Relaxed structures from a DFT study of Ni(EtCp)2 adsorbed on Ni-terminated δ-Ni2Si(100) (axes b < a < c) precovered with 22.9 Ni per nm²

They can include metastable forms and reference structures, such as a clean host or a free molecule. Learned potentials proposed many of the starting structures, and made any amorphous part.

A slab (Ni108Si36, net moment 16.3 μB), relaxed in rev-vdW-DF2 with the first 48 atoms held:
144
Lattice="13.1821 0 0 -5.6624 11.904 0 0 0 22.5" pbc="T T F"
Ni -0.02 1.707 6
Ni 10.021 3.691 6
Ni 6.881 5.675 6
Ni 3.74 7.659 6
Ni 0.599 9.643 6
Ni -2.542 11.627 6
Ni 4.464 1.849 6.646
Ni 1.323 3.833 6.646
Ni -1.818 5.817 6.646
Ni 8.223 7.801 6.646
Ni 5.083 9.785 6.646
Ni 1.942 11.769 6.646
Si 8.826 1.8 6.872
Si 5.686 3.784 6.872
Si 2.545 5.768 6.872
Si -0.596 7.752 6.872
Si -3.737 9.736 6.872
Si 6.305 11.72 6.872
Si 2.235 1.8 7.232
Si -0.905 3.784 7.232
Si 9.136 5.768 7.232
Si 5.995 7.752 7.232
Si 2.854 9.736 7.232
Si -0.286 11.72 7.232
Ni 11.055 1.849 7.459
Ni 7.914 3.833 7.459
Ni 4.773 5.817 7.459
Ni 1.632 7.801 7.459
Ni -1.508 9.785 7.459
Ni -4.649 11.769 7.459
Ni 6.571 1.707 8.104
Ni 3.43 3.691 8.104
Ni 0.289 5.675 8.104
Ni -2.851 7.659 8.104
Ni 7.19 9.643 8.104
Ni 4.049 11.627 8.104
Ni 3.47 0.277 8.508
Ni 0.33 2.261 8.508
Ni 10.371 4.245 8.508
Ni 7.23 6.229 8.508
Ni 4.09 8.213 8.508
Ni 0.949 10.197 8.508
Ni 12.169 0.135 9.154
Ni 9.028 2.119 9.154
Ni 5.887 4.103 9.154
Ni 2.747 6.087 9.154
Ni -0.394 8.071 9.154
Ni -3.535 10.055 9.154
Si 7.794 0.165 9.36
Si 4.654 2.149 9.361
Si 1.513 4.133 9.359
Si -1.628 6.117 9.361
Si 8.413 8.101 9.361
Si 5.273 10.085 9.361
Si 1.214 0.183 9.741
Si 11.256 2.167 9.741
Si 8.115 4.151 9.741
Si 4.974 6.135 9.741
Si 1.834 8.118 9.741
Si -1.307 10.103 9.741
Ni 5.568 0.119 10.017
Ni 2.427 2.103 10.015
Ni -0.714 4.088 10.015
Ni 9.327 6.071 10.017
Ni 6.187 8.055 10.016
Ni 3.046 10.04 10.015
Ni 10.057 0.27 10.544
Ni 6.916 2.254 10.543
Ni 3.775 4.238 10.543
Ni 0.634 6.222 10.543
Ni -2.507 8.206 10.543
Ni 7.535 10.19 10.544
Ni 0.001 1.742 10.979
Ni 10.044 3.725 10.979
Ni 6.902 5.711 10.98
Ni 3.761 7.694 10.98
Ni 0.622 9.677 10.98
Ni -2.519 11.662 10.979
Ni 4.455 1.835 11.641
Ni 1.314 3.819 11.641
Ni -1.828 5.803 11.642
Ni 8.215 7.787 11.642
Ni 5.074 9.771 11.642
Ni 1.933 11.755 11.642
Si 8.828 1.801 11.859
Si 5.687 3.786 11.857
Si 2.545 5.768 11.858
Si -0.595 7.753 11.857
Si -3.735 9.738 11.858
Si 6.306 11.721 11.858
Ni 11.077 1.885 12.339
Ni 7.938 3.871 12.336
Ni 4.795 5.854 12.338
Ni 1.655 7.836 12.34
Ni -1.484 9.823 12.337
Ni -4.626 11.807 12.337
Si 2.275 1.862 12.436
Si -0.868 3.845 12.434
Si 9.176 5.831 12.439
Si 6.035 7.814 12.437
Si 2.893 9.797 12.434
Si -0.246 11.783 12.439
Ni 6.648 1.83 12.956
Ni 3.506 3.811 12.956
Ni 0.364 5.795 12.956
Ni -2.774 7.782 12.956
Ni 7.267 9.765 12.957
Ni 4.125 11.746 12.957
Ni 3.336 0.066 13.494
Ni 0.196 2.051 13.494
Ni 10.238 4.035 13.494
Ni 7.097 6.019 13.494
Ni 3.957 8.004 13.494
Ni 0.816 9.988 13.494
Ni 12.116 0.054 14.112
Ni 8.976 2.038 14.112
Ni 5.835 4.021 14.11
Ni 2.695 6.006 14.111
Ni -0.446 7.989 14.11
Ni -3.587 9.973 14.112
Ni 7.734 0.074 14.283
Ni 4.594 2.056 14.282
Ni 1.455 4.042 14.283
Ni -1.689 6.026 14.284
Ni 8.355 8.009 14.283
Ni 5.215 9.993 14.284
Ni 5.511 0.031 14.75
Ni 2.37 2.015 14.747
Ni -0.769 4 14.745
Ni 6.131 7.967 14.748
Ni 2.99 9.952 14.745
Ni 1.162 0.104 14.796
Ni 11.205 2.09 14.797
Ni 8.063 4.072 14.796
Ni 9.27 5.983 14.75
Ni 4.923 6.056 14.797
Ni 1.783 8.042 14.797
Ni -1.358 10.024 14.796
Ni 9.947 0.1 15.275
Ni 6.807 2.083 15.275
Ni 3.668 4.066 15.274
Ni 0.526 6.052 15.274
Ni -2.615 8.034 15.275
Ni 7.426 10.019 15.275

A slab (Ni108Si36, net moment 15.2 μB), relaxed in rev-vdW-DF2 with the first 48 atoms held:
144
Lattice="13.1821 0 0 -5.6624 11.904 0 0 0 22.5" pbc="T T F"
Ni -0.02 1.707 6
Ni 10.021 3.691 6
Ni 6.881 5.675 6
Ni 3.74 7.659 6
Ni 0.599 9.643 6
Ni -2.542 11.627 6
Ni 4.464 1.849 6.646
Ni 1.323 3.833 6.646
Ni -1.818 5.817 6.646
Ni 8.223 7.801 6.646
Ni 5.083 9.785 6.646
Ni 1.942 11.769 6.646
Si 8.826 1.8 6.872
Si 5.686 3.784 6.872
Si 2.545 5.768 6.872
Si -0.596 7.752 6.872
Si -3.737 9.736 6.872
Si 6.305 11.72 6.872
Si 2.235 1.8 7.232
Si -0.905 3.784 7.232
Si 9.136 5.768 7.232
Si 5.995 7.752 7.232
Si 2.854 9.736 7.232
Si -0.286 11.72 7.232
Ni 11.055 1.849 7.459
Ni 7.914 3.833 7.459
Ni 4.773 5.817 7.459
Ni 1.632 7.801 7.459
Ni -1.508 9.785 7.459
Ni -4.649 11.769 7.459
Ni 6.571 1.707 8.104
Ni 3.43 3.691 8.104
Ni 0.289 5.675 8.104
Ni -2.851 7.659 8.104
Ni 7.19 9.643 8.104
Ni 4.049 11.627 8.104
Ni 3.47 0.277 8.508
Ni 0.33 2.261 8.508
Ni 10.371 4.245 8.508
Ni 7.23 6.229 8.508
Ni 4.09 8.213 8.508
Ni 0.949 10.197 8.508
Ni 12.169 0.135 9.154
Ni 9.028 2.119 9.154
Ni 5.887 4.103 9.154
Ni 2.747 6.087 9.154
Ni -0.394 8.071 9.154
Ni -3.535 10.055 9.154
Si 7.806 0.175 9.34
Si 8.417 8.116 9.34
Si 4.627 2.166 9.399
Si -1.602 6.101 9.399
Si 5.295 10.121 9.421
Si 1.51 4.129 9.47
Si 8.097 4.147 9.73
Si 4.969 6.137 9.732
Si 1.837 8.115 9.732
Si -1.303 10.085 9.73
Si 1.188 0.179 9.768
Si 11.264 2.142 9.768
Ni 5.566 0.133 9.977
Ni 9.341 6.076 9.977
Ni 6.198 8.085 9.986
Ni 3.069 10.062 9.986
Ni 2.402 2.092 10.106
Ni -0.713 4.059 10.106
Ni 10.104 0.279 10.623
Ni 6.921 2.231 10.551
Ni 3.709 4.258 10.566
Ni 0.682 6.17 10.566
Ni -2.529 8.2 10.551
Ni 7.523 10.236 10.623
Ni 9.998 3.705 10.91
Ni 6.958 5.775 10.939
Ni 3.794 7.745 10.928
Ni 0.656 9.756 10.939
Ni -2.519 11.612 10.91
Ni -0.012 1.721 11.031
Ni 8.241 7.85 11.605
Ni 1.978 11.806 11.605
Ni 4.416 1.791 11.678
Ni -1.85 5.749 11.678
Ni 5.125 9.853 11.708
Si 5.637 3.748 11.799
Ni 1.316 3.822 11.803
Si -0.607 7.693 11.799
Si 8.818 1.839 11.996
Si -3.697 9.745 11.996
Si 2.586 5.833 12.225
Ni 4.847 5.862 12.155
Ni 1.641 7.888 12.155
Ni 11.073 1.954 12.339
Ni 7.847 3.891 12.261
Ni -1.428 9.749 12.261
Ni -4.562 11.831 12.339
Si 9.099 5.883 12.378
Si 6.052 7.816 12.358
Si 2.888 9.814 12.358
Si -0.166 11.736 12.378
Si 6.326 11.753 12.44
Si 2.329 1.89 12.664
Si -0.864 3.907 12.664
Ni 6.598 1.816 12.991
Ni 3.582 3.903 13.039
Ni 0.415 5.903 13.039
Ni -2.765 7.73 12.991
Ni 7.291 9.689 13.051
Ni 4.047 11.738 13.051
Ni 10.068 4.048 13.284
Ni 3.929 7.959 13.346
Ni -2.239 11.822 13.284
Ni 7.041 5.991 13.478
Ni 0.815 9.924 13.478
Ni 0.165 2.001 13.572
Ni 5.856 3.96 14.068
Ni -0.509 7.981 14.068
Ni 7.631 0.012 14.274
Ni 4.338 1.996 14.336
Ni 9.086 1.963 14.275
Ni -1.631 5.767 14.336
Ni 8.345 7.888 14.274
Ni -3.701 10.04 14.275
Ni 5.434 10.341 14.514
Ni 11.323 0.904 14.554
Ni 2.366 5.485 14.563
Ni 4.718 6.022 14.567
Ni 1.841 7.84 14.567
Ni 5.989 7.991 14.631
Ni 3.073 9.834 14.631
Ni 7.565 11.605 14.554
Ni 5.416 0.012 14.709
Ni 2.133 3.004 14.71
Ni 8.064 3.986 14.749
Ni 0.226 4.209 14.71
Ni 9.296 5.888 14.709
Ni -1.435 9.987 14.749
Ni 2.058 0.726 14.895
Ni 11.383 3.162 14.895
Ni 6.724 2.035 15.293
Ni -2.621 7.939 15.293
Ni 4.044 4.025 15.533
Ni 0.327 6.373 15.533
Ni 7.471 9.562 15.571
Ni 3.855 11.846 15.571

A slab (C14H18Ni109Si36, net moment 13.7 μB), relaxed in rev-vdW-DF2 with the first 48 atoms held:
177
Lattice="13.1821 0 0 -5.6624 11.904 0 0 0 27.5" pbc="T T F"
Ni -0.02 1.707 6
Ni 10.021 3.691 6
Ni 6.881 5.675 6
Ni 3.74 7.659 6
Ni 0.599 9.643 6
Ni -2.542 11.627 6
Ni 4.464 1.849 6.646
Ni 1.323 3.833 6.646
Ni -1.818 5.817 6.646
Ni 8.223 7.801 6.646
Ni 5.083 9.785 6.646
Ni 1.942 11.769 6.646
Si 8.826 1.8 6.872
Si 5.686 3.784 6.872
Si 2.545 5.768 6.872
Si -0.596 7.752 6.872
Si -3.737 9.736 6.872
Si 6.305 11.72 6.872
Si 2.235 1.8 7.232
Si -0.905 3.784 7.232
Si 9.136 5.768 7.232
Si 5.995 7.752 7.232
Si 2.854 9.736 7.232
Si -0.286 11.72 7.232
Ni 11.055 1.849 7.459
Ni 7.914 3.833 7.459
Ni 4.773 5.817 7.459
Ni 1.632 7.801 7.459
Ni -1.508 9.785 7.459
Ni -4.649 11.769 7.459
Ni 6.571 1.707 8.104
Ni 3.43 3.691 8.104
Ni 0.289 5.675 8.104
Ni -2.851 7.659 8.104
Ni 7.19 9.643 8.104
Ni 4.049 11.627 8.104
Ni 3.47 0.277 8.508
Ni 0.33 2.261 8.508
Ni 10.371 4.245 8.508
Ni 7.23 6.229 8.508
Ni 4.09 8.213 8.508
Ni 0.949 10.197 8.508
Ni 12.169 0.135 9.154
Ni 9.028 2.119 9.154
Ni 5.887 4.103 9.154
Ni 2.747 6.087 9.154
Ni -0.394 8.071 9.154
Ni -3.535 10.055 9.154
Si 5.269 10.08 9.339
Si 7.788 0.165 9.364
Si 4.657 2.15 9.364
Si 1.515 4.137 9.365
Si -1.63 6.121 9.364
Si 8.416 8.096 9.364
Si 1.218 0.187 9.733
Si 11.258 2.172 9.734
Si 8.118 4.149 9.746
Si 4.973 6.13 9.743
Si 1.829 8.116 9.743
Si -1.312 10.105 9.747
Ni 5.563 0.117 10.03
Ni 2.432 2.107 10.011
Ni -0.713 4.093 10.012
Ni 9.327 6.066 10.03
Ni 6.186 8.05 10.014
Ni 3.041 10.037 10.014
Ni 10.039 0.28 10.526
Ni 6.92 2.254 10.547
Ni -2.508 8.21 10.547
Ni 7.553 10.178 10.526
Ni 3.776 4.238 10.552
Ni 0.635 6.223 10.552
Ni 0.002 1.74 10.972
Ni 10.057 3.708 10.992
Ni 6.902 5.707 10.982
Ni 3.755 7.684 10.979
Ni 0.618 9.676 10.982
Ni -2.543 11.667 10.992
Ni 4.466 1.831 11.647
Ni 1.316 3.823 11.644
Ni -1.835 5.812 11.647
Ni 8.211 7.784 11.646
Ni 5.069 9.764 11.606
Ni 1.931 11.751 11.646
Si 6.305 11.719 11.754
Si 8.835 1.799 11.876
Si 5.691 3.78 11.874
Si 2.545 5.768 11.887
Si -0.602 7.755 11.874
Si -3.742 9.744 11.877
Ni 7.945 3.872 12.333
Ni 4.799 5.844 12.336
Ni 1.645 7.836 12.337
Ni -1.487 9.831 12.333
Si 2.279 1.85 12.409
Ni 11.087 1.875 12.394
Si -0.878 3.845 12.411
Si 6.025 7.812 12.438
Si 2.896 9.789 12.437
Ni -4.639 11.809 12.398
Si 9.177 5.833 12.459
Si -0.246 11.786 12.46
Ni 7.264 9.756 12.937
Ni 4.119 11.742 12.937
Ni 6.668 1.823 12.964
Ni 3.505 3.799 12.967
Ni 0.354 5.79 12.967
Ni -2.789 7.797 12.963
Ni 3.325 0.063 13.518
Ni 0.215 2.079 13.466
Ni 10.24 4.021 13.517
Ni 7.092 6.012 13.5
Ni 3.931 7.962 13.491
Ni 0.812 9.979 13.501
Ni 12.104 0.032 13.948
Ni 9.013 2.003 14.127
Ni 5.845 4.007 14.129
Ni 2.686 5.993 14.145
Ni -0.463 7.992 14.128
Ni -3.633 9.992 14.127
Ni 5.18 9.939 14.161
Ni 7.749 0.057 14.3
Ni 4.613 2.039 14.293
Ni 1.453 4.042 14.307
Ni -1.71 6.033 14.291
Ni 8.334 8.015 14.298
Ni 2.383 2.013 14.709
Ni -0.778 4.009 14.713
Ni 6.111 7.952 14.749
Ni 2.985 9.927 14.747
Ni 5.518 0.011 14.769
Ni 8.077 4.046 14.792
Ni 4.919 6.035 14.803
Ni 9.251 5.98 14.767
Ni 1.765 8.028 14.803
Ni -1.387 10.024 14.792
Ni 1.089 0.134 14.888
Ni 11.263 2.033 14.883
Ni 10.007 0.016 15.301
Ni 6.83 2.062 15.284
Ni 3.672 4.044 15.284
Ni 0.503 6.046 15.285
Ni -2.643 8.045 15.282
Ni 7.328 10.038 15.3
C 12.982 0.004 16.491
C 11.702 0.819 16.489
H 0.744 0.566 16.738
H 11.812 1.911 16.735
H 4.711 8.796 17.221
C 10.718 0.029 17.27
C 7.013 10.678 17.262
H 9.746 0.403 17.609
H 0.722 2.894 17.566
H 7.755 9.948 17.606
C 5.614 10.649 17.649
H 2.319 3.506 18.017
H 2.835 10.229 18.027
C 4.863 9.439 18.111
C 1.375 3.113 18.426
H 2.183 1.118 18.688
C 3.51 9.742 18.748
Ni 12.135 0.072 18.821
H 5.505 8.859 18.797
H 0.904 3.918 19.01
H 3.023 8.812 19.074
C 1.633 1.873 19.28
H 3.615 10.401 19.625
H -1.188 2.813 19.664
C 0.403 1.24 19.865
C 12.288 1.822 20.004
H 2.313 2.139 20.11
C -5.335 11.82 20.42
H -4.513 11.107 20.455
C 11.424 0.871 20.64
H 10.374 1.023 20.876
C 6.523 11.597 20.907
H 6.158 10.689 21.38

A slab (C14H18Ni109Si36, net moment 14.1 μB), relaxed in rev-vdW-DF2 with the first 48 atoms held:
177
Lattice="13.1821 0 0 -5.6624 11.904 0 0 0 27.5" pbc="T T F"
Ni -0.02 1.707 6
Ni 10.021 3.691 6
Ni 6.881 5.675 6
Ni 3.74 7.659 6
Ni 0.599 9.643 6
Ni -2.542 11.627 6
Ni 4.464 1.849 6.646
Ni 1.323 3.833 6.646
Ni -1.818 5.817 6.646
Ni 8.223 7.801 6.646
Ni 5.083 9.785 6.646
Ni 1.942 11.769 6.646
Si 8.826 1.8 6.872
Si 5.686 3.784 6.872
Si 2.545 5.768 6.872
Si -0.596 7.752 6.872
Si -3.737 9.736 6.872
Si 6.305 11.72 6.872
Si 2.235 1.8 7.232
Si -0.905 3.784 7.232
Si 9.136 5.768 7.232
Si 5.995 7.752 7.232
Si 2.854 9.736 7.232
Si -0.286 11.72 7.232
Ni 11.055 1.849 7.459
Ni 7.914 3.833 7.459
Ni 4.773 5.817 7.459
Ni 1.632 7.801 7.459
Ni -1.508 9.785 7.459
Ni -4.649 11.769 7.459
Ni 6.571 1.707 8.104
Ni 3.43 3.691 8.104
Ni 0.289 5.675 8.104
Ni -2.851 7.659 8.104
Ni 7.19 9.643 8.104
Ni 4.049 11.627 8.104
Ni 3.47 0.277 8.508
Ni 0.33 2.261 8.508
Ni 10.371 4.245 8.508
Ni 7.23 6.229 8.508
Ni 4.09 8.213 8.508
Ni 0.949 10.197 8.508
Ni 12.169 0.135 9.154
Ni 9.028 2.119 9.154
Ni 5.887 4.103 9.154
Ni 2.747 6.087 9.154
Ni -0.394 8.071 9.154
Ni -3.535 10.055 9.154
Si 7.795 0.164 9.363
Si 4.652 2.149 9.362
Si 1.511 4.131 9.363
Si -1.623 6.118 9.359
Si 8.411 8.107 9.359
Si 5.271 10.082 9.365
Si 1.217 0.18 9.744
Si 8.116 4.154 9.71
Si 4.981 6.131 9.749
Si 1.831 8.12 9.745
Si -1.308 10.102 9.738
Si 11.249 2.171 9.751
Ni 5.57 0.122 10.012
Ni 2.428 2.1 10.022
Ni -0.719 4.084 10.026
Ni 9.333 6.08 9.991
Ni 6.187 8.049 10.027
Ni 3.043 10.037 10.026
Ni 10.053 0.265 10.536
Ni 3.778 4.234 10.535
Ni 0.633 6.222 10.541
Ni 7.536 10.188 10.542
Ni 6.921 2.265 10.555
Ni -2.503 8.209 10.55
Ni 0.01 1.744 10.971
Ni 9.989 3.744 10.991
Ni 6.938 5.667 10.992
Ni 3.764 7.699 10.975
Ni 0.609 9.682 10.985
Ni -2.51 11.652 10.984
Ni 4.459 1.832 11.643
Ni 1.315 3.818 11.643
Ni -1.822 5.798 11.639
Ni 8.207 7.788 11.638
Ni 5.073 9.771 11.647
Ni 1.931 11.757 11.645
Si 2.549 5.773 11.848
Si 6.309 11.725 11.849
Si 8.814 1.812 11.85
Si 5.701 3.777 11.862
Si -0.598 7.75 11.87
Si -3.737 9.732 11.869
Ni 11.077 1.901 12.287
Ni 4.809 5.858 12.301
Ni 1.659 7.846 12.326
Ni -4.619 11.809 12.326
Si 9.155 5.8 12.361
Ni -1.495 9.806 12.361
Si -0.255 11.767 12.42
Si 2.285 1.868 12.454
Si -0.859 3.852 12.454
Ni 7.928 3.854 12.514
Si 6.038 7.82 12.458
Si 2.898 9.812 12.461
Ni 3.517 3.821 12.938
Ni 4.136 11.765 12.947
Ni 6.636 1.807 12.996
Ni 0.371 5.803 12.953
Ni -2.796 7.749 12.959
Ni 7.271 9.769 12.954
Ni 3.333 0.061 13.502
Ni 0.197 2.039 13.481
Ni 10.246 4.035 13.509
Ni 7.093 6.028 13.511
Ni 3.949 7.998 13.489
Ni 0.814 9.979 13.502
Ni 12.121 0.038 14.102
Ni 8.957 2.034 14.076
Ni 5.855 4.003 14.088
Ni 2.683 6.002 14.102
Ni -0.449 7.989 14.125
Ni -3.587 9.969 14.124
Ni 7.747 0.054 14.273
Ni 4.573 2.058 14.278
Ni 1.449 4.03 14.266
Ni -1.661 6.013 14.3
Ni 8.332 8.024 14.305
Ni 5.208 9.983 14.272
Ni 9.285 6 14.641
Ni 5.515 0.033 14.728
Ni 11.201 2.075 14.726
Ni 1.159 0.095 14.797
Ni 2.354 2.008 14.772
Ni -0.766 3.978 14.766
Ni 4.91 6.044 14.756
Ni 1.779 8.031 14.797
Ni 6.109 7.96 14.775
Ni 2.993 9.934 14.777
Ni -1.358 10.024 14.818
Ni 8.088 4.071 15.011
Ni 3.649 4.073 15.249
Ni 9.955 0.093 15.262
Ni 0.536 6.037 15.28
Ni -2.619 8.026 15.27
Ni 7.412 10.019 15.282
Ni 6.778 2.044 15.389
C 7.237 4.34 16.82
H 6.836 5.354 16.825
H 10.134 1.232 16.911
C 6.409 3.139 17.055
C 8.628 3.966 17.075
H 5.335 3.173 17.24
H 9.467 4.654 17.168
C 7.303 2.064 17.466
H 11.405 3.273 17.491
C 8.653 2.591 17.555
H 6.999 1.095 17.86
C 9.862 1.784 17.866
H 8.411 6.848 17.904
C 11.091 2.58 18.29
H 7.854 8.439 18.44
H 11.937 1.907 18.485
H 9.607 0.999 18.596
C 8.127 7.434 18.792
Ni 7.58 3.647 18.908
H 6.066 6.769 18.9
H 10.891 3.167 19.201
H 9.018 7.535 19.43
C 6.96 6.795 19.546
C 7.219 5.413 20.073
H 5.149 4.547 20.16
C 6.215 4.42 20.339
H 9.449 5.314 20.326
C 8.479 4.834 20.424
H 6.686 7.442 20.401
C 6.844 3.252 20.863
C 8.251 3.498 20.895
H 6.348 2.331 21.157
H 9.015 2.803 21.233

A slab (C14H18Ni109Si36, net moment 13.3 μB), relaxed in rev-vdW-DF2 with the first 48 atoms held:
177
Lattice="13.1821 0 0 -5.6624 11.904 0 0 0 27.5" pbc="T T F"
Ni -0.02 1.707 6
Ni 10.021 3.691 6
Ni 6.881 5.675 6
Ni 3.74 7.659 6
Ni 0.599 9.643 6
Ni -2.542 11.627 6
Ni 4.464 1.849 6.646
Ni 1.323 3.833 6.646
Ni -1.818 5.817 6.646
Ni 8.223 7.801 6.646
Ni 5.083 9.785 6.646
Ni 1.942 11.769 6.646
Si 8.826 1.8 6.872
Si 5.686 3.784 6.872
Si 2.545 5.768 6.872
Si -0.596 7.752 6.872
Si -3.737 9.736 6.872
Si 6.305 11.72 6.872
Si 2.235 1.8 7.232
Si -0.905 3.784 7.232
Si 9.136 5.768 7.232
Si 5.995 7.752 7.232
Si 2.854 9.736 7.232
Si -0.286 11.72 7.232
Ni 11.055 1.849 7.459
Ni 7.914 3.833 7.459
Ni 4.773 5.817 7.459
Ni 1.632 7.801 7.459
Ni -1.508 9.785 7.459
Ni -4.649 11.769 7.459
Ni 6.571 1.707 8.104
Ni 3.43 3.691 8.104
Ni 0.289 5.675 8.104
Ni -2.851 7.659 8.104
Ni 7.19 9.643 8.104
Ni 4.049 11.627 8.104
Ni 3.47 0.277 8.508
Ni 0.33 2.261 8.508
Ni 10.371 4.245 8.508
Ni 7.23 6.229 8.508
Ni 4.09 8.213 8.508
Ni 0.949 10.197 8.508
Ni 12.169 0.135 9.154
Ni 9.028 2.119 9.154
Ni 5.887 4.103 9.154
Ni 2.747 6.087 9.154
Ni -0.394 8.071 9.154
Ni -3.535 10.055 9.154
Si 5.269 10.08 9.341
Si 7.787 0.165 9.367
Si 4.659 2.149 9.362
Si 1.517 4.138 9.361
Si -1.632 6.125 9.364
Si 8.416 8.096 9.367
Si 1.216 0.186 9.731
Si 11.259 2.172 9.725
Si 8.121 4.148 9.75
Si 4.972 6.131 9.743
Si 1.83 8.116 9.743
Si -1.313 10.106 9.75
Ni 5.562 0.115 10.033
Ni 2.433 2.106 10.005
Ni -0.71 4.097 9.998
Ni 9.327 6.066 10.037
Ni 6.187 8.052 10.015
Ni 3.043 10.037 10.016
Ni 10.037 0.287 10.528
Ni 6.921 2.251 10.545
Ni -2.514 8.215 10.549
Ni 7.56 10.173 10.537
Ni 3.777 4.238 10.552
Ni 0.636 6.223 10.554
Ni -0.007 1.742 10.969
Ni 10.072 3.699 10.991
Ni 6.901 5.714 10.977
Ni 3.754 7.684 10.98
Ni 0.624 9.675 10.979
Ni -2.551 11.67 10.997
Ni 4.471 1.834 11.644
Ni 1.322 3.823 11.639
Ni -1.837 5.817 11.646
Ni 5.072 9.765 11.609
Ni 8.214 7.79 11.651
Ni 1.932 11.75 11.65
Si 6.303 11.72 11.739
Si 8.841 1.798 11.882
Si 5.696 3.783 11.87
Si 2.545 5.768 11.892
Si -0.602 7.757 11.872
Si -3.741 9.751 11.913
Ni 7.953 3.878 12.314
Ni 4.799 5.844 12.334
Ni 1.643 7.834 12.339
Ni -1.478 9.838 12.322
Si 2.283 1.847 12.393
Ni 11.089 1.869 12.437
Si -0.882 3.835 12.37
Si 6.028 7.814 12.434
Si 2.898 9.787 12.443
Ni -4.648 11.815 12.405
Si 9.185 5.841 12.478
Si -0.245 11.793 12.468
Ni 4.122 11.738 12.944
Ni 6.677 1.828 12.962
Ni 3.51 3.795 12.967
Ni 0.347 5.784 12.969
Ni -2.785 7.812 12.963
Ni 7.262 9.764 12.966
Ni 3.32 0.064 13.523
Ni 0.221 2.083 13.456
Ni 10.243 4.028 13.515
Ni 7.095 6.007 13.492
Ni 3.93 7.96 13.491
Ni 0.815 9.982 13.496
Ni 12.108 0.016 13.938
Ni 9.042 1.997 14.122
Ni 5.853 4.001 14.126
Ni 2.69 5.995 14.149
Ni -0.466 8 14.127
Ni 5.164 9.928 14.158
Ni -3.661 10.025 14.165
Ni 7.759 0.06 14.301
Ni 4.624 2.033 14.289
Ni 1.468 4.048 14.312
Ni -1.724 6.055 14.299
Ni 8.34 8.017 14.282
Ni -0.767 4.039 14.649
Ni 2.393 2.015 14.693
Ni 6.115 7.941 14.735
Ni 5.525 0.006 14.773
Ni 8.085 4.038 14.774
Ni 4.924 6.026 14.796
Ni 9.244 5.98 14.79
Ni 1.762 8.028 14.802
Ni 2.978 9.928 14.761
Ni -1.396 10.03 14.78
Ni 1.039 0.189 14.929
Ni 11.321 2.029 14.91
Ni 10.054 0.003 15.312
Ni 6.845 2.058 15.279
Ni 3.683 4.038 15.284
Ni 0.502 6.053 15.282
Ni -2.653 8.062 15.282
Ni 7.258 10.066 15.371
C 0.109 0.503 16.676
C -0.794 1.679 16.728
H -0.426 2.704 16.804
H 7.772 9.233 16.777
C 10.975 1.227 16.857
C 6.786 11.229 17.01
H 10.129 1.868 17.119
H 1.091 0.588 17.172
C 5.399 11.681 17.167
C 7.342 9.963 17.589
H 4.599 11.07 17.587
H 10.879 4.139 17.68
H 5.492 8.841 17.812
H 8.271 10.192 18.14
H -1.996 5.759 18.317
C 6.369 9.127 18.412
Ni 11.899 1.048 18.642
C -2.158 4.711 18.61
H -0.043 4.285 18.83
H 6.852 8.202 18.755
H 10.087 4.665 19.185
H 6.025 9.692 19.293
C -0.971 4.186 19.42
H 1.049 2.085 19.894
C -1.097 2.765 19.889
C 0.003 1.851 20.082
H 9.881 2.474 20.218
C 10.891 2.074 20.263
H -0.824 4.831 20.307
C 12.667 0.608 20.546
C 11.241 0.743 20.637
H 7.583 11.624 20.79
H 4.885 11.872 20.955
